Relaxed surfaces of CaAl2O4 (P21/c)

Miller indices refer to the conventional cell with roughly a = 8.0 Å, b = 8.6 Å, c = 10.3 Å, beta = 94.8°. A slab's termination, or an adsorbate's site, needn't be the most stable one. Unless it was free, the lattice is the bulk crystal's, which may come from another functional.

A (012) slab (48 Al, 24 Ca and 96 O atoms), relaxed in r2SCAN with the first 56 atoms held:
168
Lattice="7.9374 0 0 0.8943 20.0225 0 0 0 27.8026" pbc="T T F"
Ca 7.599 10.731 11.947
Ca 3.928 11.026 11.908
Ca 3.481 1.143 11.985
O 5.499 14.287 12.046
Ca 7.829 15.704 12.001
O 4.522 4.133 12.139
O 5.821 9.167 12.073
O 2.522 12.822 12.125
O 2.119 17.717 12.121
O 5.818 19.26 12.143
O 1.544 2.668 12.218
O 1.222 7.788 12.19
Ca 7.152 1.25 12.263
Ca 7.382 6.224 12.316
Ca 3.562 15.811 12.279
Ca 3.115 5.928 12.355
O 7.81 12.949 12.767
O 3.376 9.324 13.364
Al 1.46 13.301 13.431
Al 6.196 13.314 13.356
Al 4.979 8.624 13.528
O 1.117 5.143 13.627
O 5.052 6.861 13.584
Al 1.778 8.669 13.629
O 1.564 15.069 13.576
O 7.617 17.484 13.558
Al 1.295 18.176 13.598
Al 6.03 18.236 13.551
O 5.374 1.886 13.697
O 5.371 11.797 13.658
Al 1.617 3.461 13.793
Al 4.818 3.571 13.784
O 4.969 16.859 13.753
O 1.133 19.901 13.837
O 0.686 10.002 13.904
O 2.929 0.677 14.175
O 3.22 3.651 14.486
O 5.91 4.449 14.825
O 6.357 14.348 14.758
Al 1.331 0.756 14.877
Al 4.532 0.867 14.868
O 2.074 7.491 14.909
O 0.775 2.442 14.965
O 1.672 12.553 15.003
Al 5.265 15.681 15.032
O 5.926 19.207 15.034
Al 1.013 6.114 15.111
Al 5.749 6.174 15.063
O 7.363 6.866 15.104
O 5.479 9.281 15.085
Al 2.064 15.726 15.134
O 1.991 17.489 15.078
Al 5.583 11.049 15.23
Al 0.847 11.036 15.306
O 3.667 15.026 15.298
O 7.17 11.401 15.894
O 5.64 2.181 7.666
Ca 7.652 2.788 7.72
O 5.573 6.912 7.718
O 0.653 0.508 7.786
Ca 3.905 3.842 7.78
O 2.689 5.665 7.804
O 5.834 12.234 7.833
Ca 3.609 12.635 7.766
O 6.185 17.246 7.84
O 2.755 10.473 7.933
O 2.048 14.762 7.874
Ca 3.61 7.962 8.044
Ca 7.922 13.661 8.06
Ca 8.003 18.762 8.073
Ca 7.31 8.267 8.198
O 7.794 5.236 8.413
Ca 4.227 18.403 8.433
O 3.217 1.788 8.681
O 7.797 10.342 8.712
Al 6.212 5.842 8.926
Al 4.902 1.349 8.994
Al 1.43 5.844 8.963
Al 6.175 10.997 8.993
Al 1.657 1.081 9.091
Al 1.516 10.762 9.098
Al 2.451 15.892 9.138
O 1.853 17.607 9.114
O 1.367 7.644 9.192
O 5.392 9.395 9.214
O 6.017 19.627 9.201
Al 5.926 16.259 9.25
O 5.224 4.509 9.408
O 1.31 12.484 9.431
O 6.529 14.621 9.487
O 4.156 16.357 9.533
O 0.719 2.461 9.655
O 3.906 13.281 9.873
O 6.473 6.983 10.31
O 3.085 19.854 10.265
Al 5.538 13.505 10.434
Al 2.291 13.434 10.508
O 5.34 1.914 10.639
O 1.67 5.151 10.596
Al 5.337 8.303 10.594
O 6.054 11.802 10.598
O 6.725 17.132 10.568
Al 1.884 18.6 10.622
O 3.673 7.726 10.7
Al 1.998 8.319 10.7
O 1.861 10.065 10.714
O 1.839 15.131 10.651
Al 6.659 18.86 10.693
O 8.3 19.481 10.714
Al 0.852 3.636 10.914
Al 5.574 3.647 10.861
O 7.165 3.966 11.514
Ca 6.907 3.038 16.311
Ca 3.435 8.642 16.339
Ca 7.635 17.995 16.304
Ca 3.964 18.414 16.375
O 1.7 0.265 16.508
O 4.875 1.585 16.456
O 1.256 5.082 16.511
O 4.527 11.514 16.53
O 5.844 16.528 16.486
Ca 2.708 3.281 16.622
O 4.874 6.609 16.562
Ca 7.403 13.642 16.552
O 1.177 15.234 16.585
Ca 7.09 8.721 16.653
O 1.479 10.08 16.66
Ca 3.116 13.299 16.877
O 3.407 16.634 17.622
O 7.138 0.121 17.706
O 6.71 4.746 17.661
Al 5.44 0.677 17.916
Al 0.914 0.706 17.999
Al 0.31 5.502 17.971
Al 5.187 5.515 17.962
O 8.118 7.25 18.025
O 5.308 14.231 18.032
Al 4.991 15.983 17.985
O 5.151 9.28 18.089
Al 1.82 16.103 18.05
O 5.452 19.184 18.103
O 1.113 2.447 18.198
O 4.052 4.176 18.219
Al 4.644 10.996 18.246
O 0.71 12.55 18.176
Al 1.414 10.918 18.276
O 8.642 17.422 18.291
O 2.862 7.992 18.736
O 3.017 11.383 18.678
Al 4.539 7.96 18.997
Al 1.203 8.217 18.963
O 5.442 1.839 19.187
O 2.087 14.801 19.182
O 0.615 9.755 19.278
Al 8.596 18.869 19.277
O 5.272 6.521 19.382
O 5.661 11.776 19.376
Al 5.956 13.411 19.427
O 2.119 19.748 19.368
Al 4.296 3.013 19.483
O 0.973 4.981 19.481
Al 0.862 13.696 19.463
O 5.472 16.635 19.495
Al 5.897 18.248 19.512
Al 1.547 3.416 19.589
O 7.331 13.997 20.225
O 7.233 18.903 20.297
O 2.913 2.908 20.447

A (111) slab (48 Al, 24 Ca and 96 O atoms), relaxed in r2SCAN with the first 68 atoms held:
168
Lattice="11.7064 0 0 -5.7182 12.1198 0 0 0 29.7357" pbc="T T F"
Al -2.138 4.823 11.781
O 6.289 9.615 11.845
Al 1.01 10.439 11.929
Ca -2.591 10.623 11.984
O -0.849 3.732 12.237
O 11.127 0.269 12.437
O 3.678 5.222 12.372
O 3.947 1.759 12.572
Ca -0.029 6.987 12.825
Al 8.076 7.172 12.88
Al 5.236 0.668 13.028
O 2.797 7.995 12.964
Ca 8.763 0.515 13.13
O -2.488 5.859 13.177
O -2.855 8.693 13.334
Al 3.083 6.378 13.579
O 1.672 10.594 13.556
O 6.639 1.449 13.729
Al 0.464 0.502 13.842
O 6.609 7.15 13.845
O -3.915 11.477 13.774
Al -0.644 3.211 13.89
O 6.304 4.44 13.89
O 0.831 2.224 13.978
Ca 2.977 3.225 14.094
O 1.537 5.697 14.058
Al 2.772 9.317 14.115
Ca 6.455 9.419 14.227
O -1.125 11.659 14.212
O 9.665 2.262 14.336
O 4.285 10.084 14.545
Al 6.378 2.888 14.697
Al 5.839 5.89 14.781
O -0.449 8.182 14.775
O 4.154 6.304 14.961
Al -2.135 8.595 14.955
Al -2.674 11.597 15.039
O -0.581 4.401 15.19
O 11.464 0.104 15.4
O 4.83 2.826 15.524
Ca 8.956 5.066 15.508
Al 0.932 5.168 15.621
Ca 0.728 11.26 15.642
O 2.168 8.789 15.678
O 8.591 0.142 15.757
O -2.599 10.046 15.845
Al 4.348 11.274 15.846
Al 8.959 1.864 15.894
O -2.905 7.336 15.89
O 2.783 0.916 16.006
O 7.62 3.008 15.962
O 2.033 3.891 16.18
Al 0.621 8.107 16.157
O 6.56 5.793 16.402
Ca 0.66 1.851 16.605
O 6.192 8.627 16.558
Al 4.187 1.698 16.707
O 0.907 6.491 16.772
Al 7.334 7.314 16.856
Ca 3.734 7.499 16.911
O 5.476 0.607 17.164
O 10.002 2.097 17.299
O 0.027 9.264 17.364
O 4.553 10.754 17.499
Ca 6.295 3.862 17.751
Al 2.694 4.047 17.806
O 9.122 4.87 17.891
Al 5.842 9.663 17.955
O -2.502 5.346 7.686
O 4.535 4.511 7.904
O -3.354 11.257 7.928
Ca 2.323 3.814 8.281
O 2.82 8.938 8.27
Ca 4.866 9.585 8.282
Al -1.447 4.277 8.373
O 2.384 11.788 8.437
O 1.256 1.888 8.631
Al 1.732 10.196 8.557
O 0.219 4.665 8.769
O 6.996 2.54 8.875
Al 5.82 3.804 8.915
O 0.062 10.374 8.895
Al 2.223 0.528 8.952
Al 4.643 5.995 9.036
O 6.919 8.884 9.094
O 9.891 2.85 9.245
Ca 8.317 6.614 9.158
O 0.198 7.662 9.185
Al -3.561 10.113 9.166
Ca 5.931 0.508 9.404
O 6.3 5.469 9.379
O 3.016 5.729 9.588
O 3.733 1.09 9.678
Al 0.029 6.082 9.811
O 4.793 7.651 9.851
Al -0.576 9.051 9.86
O 4.855 11.239 9.871
Al 8.334 2.633 10.027
O -2.291 9.317 10.04
Al 3.207 11.791 9.974
Ca 2.491 7.947 10.386
O -4.121 11.511 10.397
Ca 0.074 2.481 10.466
O 5.022 3.383 10.46
O -1.575 5.901 10.511
Al 6.262 8.276 10.662
O 2.298 10.404 10.699
O 8.48 1.08 10.885
Al 3.73 2.329 10.927
O 2.238 3.289 10.872
Al 2.518 4.99 11.096
O 8.163 3.96 11.178
O 1.111 6.013 11.209
Al 5.982 11.222 11.205
O 7.359 7.066 11.286
O 0.062 9.014 11.548
O -0.071 11.807 11.633
Ca 6.139 4.923 11.707
Ca -2.434 9.562 18.029
O 3.775 2.678 18.103
O 3.642 5.472 18.188
O 8.052 7.42 18.449
Al 9.429 3.263 18.531
O 2.593 8.472 18.527
Al 1.186 9.496 18.639
O -4.459 10.526 18.558
Al 5.692 0.037 18.809
O 0.943 1.286 18.851
O 1.466 11.196 18.864
O 1.406 4.082 19.037
Al -2.558 6.209 19.074
O 5.28 8.584 19.225
O 7.826 2.974 19.339
Ca 1.213 6.538 19.349
O -1.318 11.103 19.276
Ca 3.631 12.005 19.27
O 5.996 5.168 19.696
Al -4.63 11.852 19.709
Al 0.497 2.694 19.762
O -1.151 3.246 19.864
Al 4.281 5.434 19.876
O -1.088 6.835 19.884
Al 3.675 8.404 19.925
O 5.69 1.276 20.057
O 0.689 8.757 20.148
Ca 3.492 1.857 20.332
O -2.596 9.016 20.357
O 5.52 11.636 20.491
Al 7.265 4.373 20.57
O 8.492 5.601 20.642
O 3.507 6.823 20.55
Ca 7.094 7.871 20.578
Al -0.939 8.491 20.7
Al 7.2 1.837 20.783
O 3.642 4.112 20.841
Al -2.116 10.681 20.82
O -3.292 11.946 20.861
O 3.485 9.82 20.967
O 8.167 0.477 21.104
Al 1.972 4.289 21.179
O 1.32 2.697 21.299
Al 5.151 10.209 21.363
Ca -1.162 4.901 21.454
O 0.885 5.548 21.466
Ca 1.381 10.672 21.455
O 7.058 3.229 21.808
O -0.831 9.974 21.831
O 6.206 9.139 22.05

A (10-1) slab (48 Al, 24 Ca and 96 O atoms), relaxed in r2SCAN with the first 44 atoms held:
168
Lattice="8.6045 0 0 0 12.424 0 0 0 34.8507" pbc="T T F"
Ca 1.842 5.518 14.959
Al 3.462 8.959 15.227
O 2.217 3.245 15.278
O 5.66 11.145 15.316
O 0.572 0.689 15.352
O 2.101 7.85 15.385
Al 3.821 2.596 15.53
O 4.949 8.136 15.706
O 3.655 0.864 15.876
Al 4.783 6.404 16.052
O 6.503 1.15 16.197
O 8.033 8.31 16.229
O 6.388 5.754 16.303
O 2.945 10.278 16.265
Al 5.142 0.041 16.354
Ca 6.762 3.482 16.623
Al 8.096 0.567 16.724
O 0.563 5.777 16.937
Al 7.674 6.741 16.95
O 4.436 3.248 17.04
Ca 6.379 9.711 16.973
O 3.634 6.018 17.318
O 7.936 11.443 17.533
O 0.134 1.789 17.81
Ca 2.077 7.751 17.878
Al 3.372 10.721 17.901
O 4.865 11.684 17.913
Al 3.794 4.47 18.127
Ca 2.46 1.556 18.228
Al 0.84 4.996 18.497
O 2.086 11.707 18.548
O 7.247 7.183 18.585
O 3.73 9.151 18.622
O 2.201 3.887 18.654
Al 0.481 11.058 18.799
O 7.958 4.173 18.975
O 0.647 9.326 19.145
Al 8.124 2.442 19.321
O 4.874 4.348 19.499
O 1.357 6.316 19.535
O 6.404 9.612 19.466
O 6.519 1.792 19.572
Al 7.764 8.503 19.623
Ca 6.145 11.943 19.892
Ca 2.041 7.606 7.666
O 1.909 3.541 7.888
O 3.71 6.11 8.05
O 0.482 6.078 8.174
O 4.054 0.002 8.462
Al 3.317 4.408 8.493
O 4.074 8.966 8.478
O 6.391 6.906 8.647
Ca 1.52 0.406 8.7
O 0.304 8.597 8.671
Al 0.79 4.508 8.818
Al 4.756 7.356 8.869
O 8.252 11.521 8.895
O 4.555 3.287 8.978
Al 3.832 10.692 9.021
Al 8.028 7.147 9.098
Al 4.665 1.532 9.322
O 2.126 10.654 9.331
Al 0.471 10.124 9.45
O 7.998 3.782 9.554
O 6.33 1.296 9.851
O 2.245 4.908 9.992
Al 7.657 2.293 10.395
Ca 6.192 5.101 10.372
Ca 6.713 11.613 10.434
O 0.599 1.401 10.52
O 4.529 6.865 10.58
O 3.598 1.33 10.749
O 4.463 10.867 10.681
O 7.957 6.643 10.816
Al 3.139 5.981 11.147
O 0.173 9.849 11.181
Ca 2.317 3.088 11.471
Al 3.796 12.255 11.607
Ca 2.496 9.465 11.703
O 2.064 7.173 11.834
Al 0.857 0.514 12.027
O 7.247 2.794 12.031
O 3.847 4.642 12.061
Al 0.452 6.562 12.163
O 2.195 11.788 12.195
O 7.967 12.131 12.5
Al 8.187 10.364 12.741
O 0.706 4.89 12.763
O 4.942 12.26 12.93
O 6.427 5.195 12.971
O 6.566 9.736 12.997
O 1.413 1.787 13.078
Al 7.794 4.071 13.101
Ca 6.164 7.496 13.312
Al 4.847 4.57 13.476
O 8.437 7.348 13.631
Ca 6.53 1.314 13.689
O 3.799 9.698 13.66
Al 5.275 10.696 13.675
O 0.709 9.987 14.031
O 4.971 3.007 14.269
O 4.153 5.768 14.545
O 8.021 3.217 14.646
Ca 2.219 11.733 14.628
Al 0.918 2.27 14.666
Al 0.504 8.445 14.836
Al 4.807 9.016 20.014
O 3.719 1.82 20.205
Al 5.22 2.768 20.184
Ca 6.521 5.729 20.223
O 8.456 11.693 20.306
O 0.669 2.03 20.581
O 5.011 7.474 20.82
Ca 2.228 3.723 21.161
Al 0.973 6.765 21.176
O 8.101 7.764 21.191
O 4.135 10.113 21.22
Al 0.545 0.467 21.375
Ca 1.861 9.966 21.539
Al 3.492 0.966 21.749
O 5.715 3.251 21.772
O 0.64 5.201 21.921
O 2.264 7.726 21.854
O 2.125 12.266 21.88
O 5.008 0.147 22.088
Al 3.884 7.097 22.11
O 3.665 5.33 22.35
O 6.497 5.673 22.656
Al 4.754 10.899 22.688
O 8.149 0.395 22.79
O 2.945 2.243 22.82
Al 5.159 4.523 22.823
O 6.366 10.288 23.017
Ca 6.798 7.997 23.148
Al 8.098 5.206 23.244
Ca 6.619 1.95 23.38
O 4.475 7.612 23.67
Al 7.441 11.48 23.704
O 3.655 10.819 24.034
O 7.9 3.707 24.102
O 0.161 6.594 24.17
O 4.901 3.636 24.331
O 0.227 10.596 24.271
Ca 2.411 5.848 24.417
Al 3.355 2.744 24.455
Ca 1.89 12.36 24.479
O 6.547 0.129 24.858
O 2.028 3.741 25
O 3.696 1.255 25.297
Al 4.774 7.338 25.4
Al 0.363 3.505 25.529
O 6.428 6.807 25.52
Al 8.134 6.769 25.829
Al 3.725 10.314 25.752
O 0.252 1.75 25.873
Al 5.093 0.529 26.033
O 3.95 5.94 25.956
Al 0.454 10.106 25.982
Ca 5.822 4.631 26.15
O 4.606 8.864 26.18
O 2.088 10.555 26.204
Al 7.619 0.63 26.358
O 8.356 5.035 26.389
O 8.377 8.496 26.373
O 4.785 11.383 26.677
O 8.012 11.351 26.8
O 6.211 1.496 26.963
Ca 6.344 9.855 27.185

A (102) slab (48 Al, 24 Ca and 96 O atoms), relaxed in r2SCAN with the first 64 atoms held:
168
Lattice="8.6045 0 0 0 19.6456 0 0 0 28.3433" pbc="T T F"
Al 4.783 5.73 11.923
Al 8.124 15.553 11.923
Al 0.93 0.6 11.998
Al 3.372 10.423 11.998
Al 7.674 4.816 12.211
Al 5.233 14.638 12.211
Al 0.481 9.508 12.285
Al 3.821 19.331 12.285
O 7.247 3.158 12.563
O 5.66 12.981 12.563
O 4.971 0.928 12.739
O 7.936 10.751 12.739
O 8.471 7.964 12.854
O 2.086 9.723 12.947
O 4.436 17.786 12.854
O 2.217 19.546 12.947
O 8.042 0.535 12.959
O 4.865 10.358 12.959
Ca 6.145 8.368 13.11
Ca 6.762 18.191 13.11
Ca 2.077 3.833 13.168
Ca 2.226 13.656 13.168
O 2.101 6.318 13.404
O 2.201 16.14 13.404
O 4.949 5.981 13.672
O 7.958 15.804 13.672
Al 7.764 2.049 13.824
O 8.033 5.449 13.818
Al 5.142 11.872 13.824
O 4.874 15.272 13.818
Al 0.508 6.812 14.014
Al 3.794 16.635 14.014
Al 4.81 1.651 14.329
Al 8.096 11.474 14.329
O 3.73 3.014 14.526
Al 3.462 6.414 14.52
O 0.572 12.837 14.526
Al 0.84 16.236 14.52
O 0.647 2.482 14.672
O 3.655 12.305 14.672
O 6.404 2.146 14.94
O 6.503 11.968 14.94
Ca 1.842 0.095 15.234
Ca 6.379 4.63 15.175
Ca 2.46 9.918 15.234
Ca 6.528 14.453 15.175
O 3.739 7.928 15.385
O 6.519 8.563 15.397
O 0.563 17.751 15.385
O 6.388 18.386 15.397
O 4.168 0.499 15.49
O 0.134 10.322 15.49
O 0.669 7.535 15.604
O 3.634 17.358 15.604
O 2.945 5.305 15.78
O 1.357 15.128 15.78
Al 3.372 3.648 16.133
Al 8.124 8.778 16.059
Al 0.93 13.47 16.133
Al 4.783 18.601 16.059
Al 5.233 7.863 16.346
Al 7.674 17.686 16.346
Al 0.481 2.733 16.42
Al 3.821 12.556 16.42
O 0.372 9.148 8.052
O 3.931 18.971 8.052
Al 0.892 7.524 8.22
Al 3.41 17.347 8.22
O 4.893 7.823 8.434
O 8.014 17.646 8.434
O 2.265 6.716 8.725
O 2.037 16.539 8.725
O 4.59 4.897 8.919
O 8.317 14.72 8.919
Al 3.967 6.49 8.972
Al 0.335 16.312 8.972
O 8.102 6.991 9.085
O 4.805 16.814 9.085
Ca 6.857 5.056 9.173
Ca 6.05 14.879 9.173
Ca 2.665 0.982 9.262
O 2.11 3.289 9.272
Ca 1.637 10.804 9.262
O 2.192 13.112 9.272
Al 7.901 8.741 9.541
Al 5.006 18.564 9.541
O 7.773 3.146 9.688
O 5.134 12.969 9.688
O 4.497 2.106 9.851
Al 3.725 3.656 9.88
O 8.41 11.929 9.851
Al 0.577 13.479 9.88
Al 4.828 8.643 9.952
Al 8.079 18.466 9.952
Al 0.751 3.346 10.364
O 6.442 9.194 10.383
O 3.615 9.8 10.369
Al 3.551 13.168 10.364
O 6.465 19.017 10.383
O 0.687 19.623 10.369
O 0.674 9.076 10.604
O 3.629 18.899 10.604
Ca 6.39 1.77 10.905
O 4.173 7.118 10.863
Ca 6.516 11.593 10.905
O 0.129 16.941 10.863
Ca 1.687 6.842 11.164
Ca 2.615 16.665 11.164
O 0.593 4.878 11.312
O 6.416 5.63 11.345
O 3.71 14.7 11.312
O 6.491 15.453 11.345
O 3.641 4.484 11.483
O 0.661 14.306 11.483
O 1.34 2.258 11.661
O 2.963 12.081 11.661
O 5.642 6.205 16.682
O 7.265 16.028 16.682
O 7.944 3.98 16.86
O 4.963 13.802 16.86
O 2.114 2.833 16.998
O 4.895 3.586 17.032
O 2.189 12.656 16.998
O 8.012 13.408 17.032
Ca 5.99 1.621 17.179
Ca 6.917 11.444 17.179
Ca 2.088 6.693 17.439
Ca 2.214 16.516 17.439
O 8.476 1.345 17.48
O 4.431 11.168 17.48
O 7.931 9.21 17.739
O 4.976 19.033 17.739
Al 5.053 5.117 17.979
O 4.99 8.486 17.975
O 2.162 9.092 17.961
Al 7.854 14.94 17.979
O 7.917 18.308 17.975
O 2.14 18.915 17.961
Al 3.777 9.643 18.391
Al 0.526 19.466 18.391
Al 8.027 4.807 18.463
O 0.194 6.357 18.492
Al 4.879 14.63 18.463
O 4.108 16.18 18.492
O 3.471 5.317 18.655
O 0.831 15.14 18.655
Al 0.704 9.545 18.802
Al 3.599 19.368 18.802
O 6.413 5.174 19.072
Ca 6.968 7.482 19.081
O 6.494 14.997 19.072
Ca 5.939 17.304 19.081
Ca 2.555 3.407 19.171
Ca 1.748 13.23 19.171
O 3.8 1.472 19.258
O 0.502 11.295 19.258
Al 8.269 1.974 19.371
O 0.287 3.566 19.425
Al 4.637 11.796 19.371
O 4.015 13.389 19.425
O 6.567 1.747 19.619
O 6.339 11.57 19.619
O 0.59 0.64 19.909
O 3.712 10.463 19.909
Al 5.195 0.939 20.124
Al 7.712 10.762 20.124
O 8.233 9.138 20.291
O 4.674 18.961 20.291

A (122) slab (64 Al, 32 Ca and 128 O atoms), relaxed in r2SCAN with the first 80 atoms held:
224
Lattice="13.401 0 0 4.4654 17.4959 0 0 0 26.9559" pbc="T T F"
O 3.737 3.323 11.334
O 9.224 13.808 11.336
O 3.473 8.339 11.418
O 12.586 12.029 11.425
O 7.965 0.045 11.503
Ca 10.713 1.942 11.476
Al 3.224 12.635 11.522
Al 8.035 4.51 11.656
Al 12.239 8.582 11.749
O 6.321 7.451 11.846
O 12.869 14.82 11.768
O 15.15 16.744 11.9
O 6.36 4.14 12.075
O 15.19 13.432 12.128
O 8.641 6.064 12.206
Al 9.271 12.301 12.226
Al 13.475 16.374 12.319
Ca 6.331 1.445 12.498
O 9.08 3.343 12.472
Al 4.886 8.249 12.453
O 8.924 8.855 12.55
O 13.308 0.064 12.64
O 12.287 7.076 12.639
O 4.636 12.545 12.557
Ca 6.388 14.173 12.703
Al 13.657 3.959 12.82
Ca 10.76 5.376 12.806
Al 7.83 7.511 12.756
O 5.49 9.851 12.845
O 7.619 16.319 12.796
Al 3.179 3.824 12.91
O 2.917 5.551 12.868
Ca 14.868 9.991 12.926
O 7.647 12.027 12.89
O 12.051 3.246 12.959
O 12.019 9.763 13.03
Al 12.062 11.519 13.015
O 1.656 2.973 13.252
Al 16.236 17.017 13.275
O 10.478 12.106 13.483
O 10.502 16.115 13.473
O 14.859 7.751 13.704
Al 4.744 11.204 13.681
O 4.496 0.962 13.926
Al 8.918 16.702 13.941
Ca 1.647 0.734 14.03
Al 13.336 6.901 14.046
O 4.464 7.479 13.997
O 11.025 0.874 14.111
O 13.598 5.174 14.088
Ca 5.755 5.348 14.15
Al 2.858 6.766 14.136
O 13.334 16.194 14.066
Al 8.685 3.214 14.2
O 13.362 11.901 14.16
O 4.229 3.649 14.317
O 3.207 10.661 14.316
Ca 14.593 14.047 14.253
O 7.591 1.87 14.406
O 16.344 15.676 14.399
Al 11.629 2.476 14.503
O 7.435 7.382 14.484
Ca 10.184 9.28 14.458
Al 7.505 11.847 14.637
O 7.874 4.661 14.75
Al 11.709 15.919 14.73
O 5.791 14.788 14.828
O 10.155 6.585 14.881
O 10.195 3.274 15.11
O 5.831 11.477 15.056
Al 4.276 2.143 15.207
O 8.111 13.401 15.188
Al 8.48 6.215 15.3
Al 4.356 15.586 15.434
O 13.042 2.386 15.538
Ca 5.802 8.782 15.48
O 8.55 10.68 15.453
O 8.394 16.192 15.531
O 12.778 7.401 15.621
O 11.757 14.413 15.62
O 7.119 9.154 7.418
O 2.928 5.314 7.468
O 11.38 1.299 7.589
O 9.591 3.869 7.836
O 10.127 9.461 8.032
O 0.944 1.558 8.124
Al 8.601 8.687 8.205
Al 14.855 6.042 8.26
O 9.028 6.89 8.342
O 13.736 7.462 8.274
Al 5.701 9.029 8.321
Ca 6.54 17.19 8.287
Al 10.486 2.488 8.412
O 5.103 7.447 8.429
O 9.036 13.493 8.423
O 3.952 1.101 8.484
Ca 7.521 2.995 8.53
Ca 2.432 3.084 8.514
O 13.88 4.627 8.531
Ca 11.414 7.678 8.506
O 5.309 15.325 8.514
Al 9.687 15.039 8.615
Al 12.743 1.364 8.663
Al 4.001 6.091 8.661
O 13.268 10.406 8.686
O 6.914 0.48 8.751
Al 9.572 5.296 8.881
O 15.804 9.532 8.879
Ca 15.116 11.684 8.872
Al 14.159 8.96 9.135
O 11.289 15.069 9.124
Ca 11.222 10.984 9.224
O 13.82 16.431 9.298
O 5.202 5.03 9.437
Al 12.957 14.993 9.408
Al 5.361 0.993 9.456
O 13.925 13.599 9.532
O 9.285 1.799 9.571
O 11.884 2.842 9.591
O 11.182 5.52 9.592
O 2.558 6.512 9.571
O 5.071 10.044 9.576
Al 8.349 0.328 9.736
Al 12.649 4.483 9.739
O 8.397 15.631 9.696
Ca 6.891 6.675 9.772
Al 5.134 14.219 9.791
O 12.641 0.134 9.935
O 8.212 4.72 9.919
O 8.003 8.886 9.925
O 3.558 13.363 9.914
Al 8.139 13.75 9.917
Ca 15.998 15.703 9.851
O 6.075 2.457 10.127
Al 3.458 9.626 10.249
O 6.56 13.208 10.303
O 10.992 8.802 10.544
O 2.021 0.099 10.59
Al 5.231 3.863 10.728
O 13.805 8.711 10.917
Al 9.365 9.342 10.945
O 9.372 11.117 10.917
O 5.071 0.077 11.01
Ca 6.664 10.824 11.051
O 16.064 11.015 11.097
Al 7.938 16.886 11.097
Al 4.919 17.044 11.072
O 13.527 4.714 11.248
O 4.912 15.281 11.234
Al 13.688 13.316 11.287
Ca 14.964 6.695 11.432
Ca 10.665 15.556 11.397
Ca 1.551 4.03 15.524
Ca 10.316 12.664 15.559
O 2.988 6.011 15.708
O 16.069 12.94 15.722
Al 7.292 14.905 15.669
O 11.444 10.648 15.946
Al 16.061 11.177 15.884
Al 13.043 11.334 15.859
O 4.917 17.206 15.859
Ca 14.317 17.397 15.905
Al 7.15 1.383 16.011
O 2.71 2.014 16.039
O 11.608 17.104 16.039
Al 11.284 6.862 16.228
O 5.523 1.923 16.412
O 14.494 10.626 16.365
Al 13.057 1.099 16.706
O 14.42 15.012 16.653
O 10.441 8.268 16.829
O 8.512 1.839 17.031
O 8.303 6.005 17.036
O 3.874 10.591 17.021
Al 12.841 14.471 17.039
O 4.021 14.858 17.042
Ca 4.982 12.518 17.104
Ca 9.624 4.05 17.184
Al 3.866 6.242 17.217
Al 8.166 10.397 17.22
Al 15.846 14.001 17.165
O 12.583 12.59 17.26
O 11.444 0.681 17.38
O 13.957 4.213 17.385
O 5.333 5.205 17.364
O 4.631 7.883 17.365
O 7.23 8.926 17.385
O 7.055 14.622 17.424
O 11.314 5.695 17.519
Al 11.154 9.732 17.5
Al 8.024 13.228 17.548
O 7.16 11.79 17.658
Ca 9.759 17.236 17.732
Al 2.356 1.765 17.821
O 9.691 13.151 17.831
O 0.711 1.193 18.077
Al 6.943 5.428 18.075
Ca 5.864 16.537 18.084
O 9.602 10.245 18.205
O 3.247 0.319 18.27
Al 12.514 4.634 18.295
Al 3.772 9.36 18.293
Al 11.294 13.181 18.341
Ca 5.101 3.047 18.449
O 2.635 6.098 18.425
Ca 14.083 7.641 18.441
Ca 8.994 7.73 18.426
O 15.671 12.896 18.442
O 11.412 3.278 18.527
Al 6.029 8.237 18.544
O 12.563 9.624 18.472
O 11.944 14.728 18.533
Al 10.814 1.696 18.635
O 7.487 3.834 18.614
O 2.779 3.263 18.682
Al 1.66 4.683 18.696
Ca 14.441 11.031 18.669
Al 7.914 2.038 18.751
O 15.571 9.167 18.832
O 6.388 1.264 18.924
O 6.924 6.856 19.12
O 5.135 9.426 19.367
O 9.397 1.571 19.538
O 13.587 5.411 19.488
